Relaxed crystal structures

TaC (P63/mmc), relaxed in PBEsol:
{"group": "P6_3/mmc", "cell": {"a": 3.104, "c": 5.521}, "sites": [["Ta", "2a", 0, 0, 0], ["C", "2c", "1/3", "2/3", 0.25]]}

NbP (P63/mmc), relaxed in r2SCAN:
{"group": "P6_3/mmc", "cell": {"a": 3.437, "c": 6.325}, "sites": [["P", "2a", 0, 0, 0], ["Nb", "2c", "1/3", "2/3", 0.25]]}
